Relaxed structures from a DFT study of interstitial H in amorphous In-Ga oxide (In:Ga = 3:1)

They can include metastable forms and reference structures, such as a clean host or a free molecule. Learned potentials proposed many of the starting structures, and made any amorphous part.

A periodic cell (Ga18HIn54O108, charge -1), relaxed in HSE06:
181
Lattice="13.3473 0 0 0 13.3473 0 0 0 13.3473" pbc="T T T"
In 10.139 4.4 0.031
In 8.532 12.126 0.115
O 10.309 0.163 0.309
O 3.637 4.815 0.306
In 7.945 6.987 0.286
Ga 5.52 5.123 0.518
O 7.31 0.561 0.604
O 4.342 0.619 0.775
In 3.769 2.677 0.834
In 0.3 10.947 0.832
O 1.88 1.612 0.859
O 5.803 3.354 0.941
In 10.397 9.77 0.868
In 1.92 5.84 1.167
O 6.95 11.081 1.187
O 9.395 5.97 1.316
In 3.075 9.086 1.257
O 0.047 6.863 1.372
In 0.104 2.572 1.53
O 11.571 3.917 1.45
O 6.291 6.447 1.532
In 2.604 13.101 1.611
O 8.921 8.585 1.768
In 7.453 2.333 1.914
O 9.554 11.548 1.906
O 5.066 9.277 2.004
O 3.276 11.137 1.998
O 1.25 9.465 2.209
O 11.986 10.066 2.158
Ga 10.438 13.325 2.197
O 3.117 7.169 2.284
O 11.876 1.345 2.389
O 1.039 4.419 2.444
O 0.784 12.266 2.464
O 9.149 1.202 2.779
In 12.462 5.349 2.822
Ga 9.578 7.124 2.769
In 8.054 10.329 2.89
O 3.638 3 2.95
In 12.982 8.305 2.964
In 5.103 11.265 3.012
O 8.45 3.822 3.084
In 5.55 7.534 3.124
In 10.393 2.803 3.242
O 11.318 7.081 3.199
O 1.006 1.903 3.427
O 3.924 13.268 3.469
O 6.334 1.622 3.604
In 1.862 10.874 3.745
O 11.399 12.503 3.65
In 13.154 0.332 3.843
Ga 4.523 1.656 3.752
O 6.868 11.799 3.849
O 6.871 8.952 3.949
Ga 11.424 10.719 3.921
Ga 7.641 5.147 4.068
O 5.866 5.64 4.138
In 1.984 3.501 4.239
O 11.821 3.904 4.186
O 8.495 6.791 4.185
O 0.412 6.626 4.252
In 2.436 7.09 4.255
O 9.712 10.052 4.305
O 12.799 9.677 4.638
O 3.851 10.914 4.75
In 7.079 0.204 4.94
O 4.308 7.74 4.944
O 2.033 9.111 5.01
O 2.868 5.235 5.137
O 1.486 12.533 5.081
O 3.85 1.704 5.547
O 10.079 2.202 5.599
In 3.569 12.871 5.64
In 7.531 8.212 5.72
O 12.481 0.885 5.798
O 7.976 4.612 5.782
Ga 3.956 9.391 5.79
Ga 9.346 11.036 5.822
O 8.73 12.753 5.889
In 4.81 5.721 5.95
O 0.746 3.627 6.09
Ga 0.552 9.263 6.146
Ga 8.548 2.975 6.206
In 12.009 3.099 6.151
In 0.27 5.775 6.249
O 11.046 11.486 6.277
O 5.566 12.824 6.301
O 7.14 1.791 6.445
H 10.941 8.956 6.5
O 5.724 9.537 6.538
In 10.616 0.247 6.588
O 11.652 5.223 6.658
O 6.423 6.887 6.897
O 8.263 9.975 6.857
In 0.47 12.802 6.871
O 0.486 7.701 7.04
In 4.973 2.214 7.183
O 0.415 10.697 7.252
O 5.382 4.234 7.379
O 9.201 7.093 7.366
In 6.477 11.308 7.441
O 11.011 8.965 7.459
O 3.32 9.351 7.552
In 7.882 5.504 7.701
O 2.72 12.436 7.742
O 3.906 6.513 7.837
Ga 10.938 6.397 7.876
O 1.007 1.141 8.033
O 8.653 3.478 8.011
O 1.025 5.266 8.172
In 5.182 8.322 8.211
In 11.873 10.754 8.198
O 12.143 12.821 8.197
O 11.866 2.648 8.291
In 1.32 3.235 8.282
O 9.659 0.817 8.418
In 7.719 1.465 8.553
O 3.225 2.286 8.649
In 9.037 8.896 8.597
Ga 3.221 10.833 8.638
Ga 2.34 6.35 8.815
O 5.738 1.381 8.899
O 7.42 12.522 8.948
O 5.029 11.096 8.982
Ga 2.465 0.457 9.054
In 4.976 5.173 9.246
In 12.912 7.659 9.184
O 7.04 8.785 9.201
O 10.165 5.383 9.313
O 10.059 10.725 9.404
In 12.69 1.017 9.479
In 10.293 3.296 9.47
O 7.021 5.833 9.616
O 1.56 7.638 9.81
In 9.486 12.638 9.851
O 3.014 5.021 9.976
O 12.68 9.85 10.03
O 4.608 7.652 10.19
O 2.472 10.381 10.237
O 0.499 2.71 10.301
In 5.697 12.603 10.272
O 3.676 0.161 10.422
O 8.452 2.675 10.448
O 9.842 8.113 10.362
O 0.999 13.188 10.391
In 4.527 2.12 10.534
O 5.566 3.853 10.711
O 11.17 0.338 10.767
Ga 10.482 6.44 10.817
In 6.588 7.587 10.838
O 12.289 6.619 11.136
In 7.526 4.439 11.225
In 2.829 8.486 11.23
In 10.901 9.742 11.207
In 0.826 11.159 11.228
O 11.12 3.629 11.544
O 8.406 12.974 11.534
O 6.035 1.039 11.61
Ga 12.863 3.193 11.8
In 2.366 4.613 11.84
O 3.067 2.558 12.004
O 9.194 5.744 11.973
In 1.69 0.884 12.159
In 8.121 1.526 12.171
O 5.658 11.755 12.226
O 6.49 5.825 12.403
Ga 11.705 0.057 12.499
O 1.918 6.695 12.517
O 7.188 8.551 12.518
O 9.561 10.581 12.524
O 12.449 11.672 12.552
O 12.947 1.483 12.721
In 13.284 7.583 12.702
O 1.07 9.461 12.655
O 4.023 9.008 12.805
O 0.648 4.106 12.925
O 11.532 8.667 12.905
Ga 5.705 0.013 13.146
O 1.719 12.301 13.066
O 8.431 3.207 13.314
In 5.822 9.915 13.29
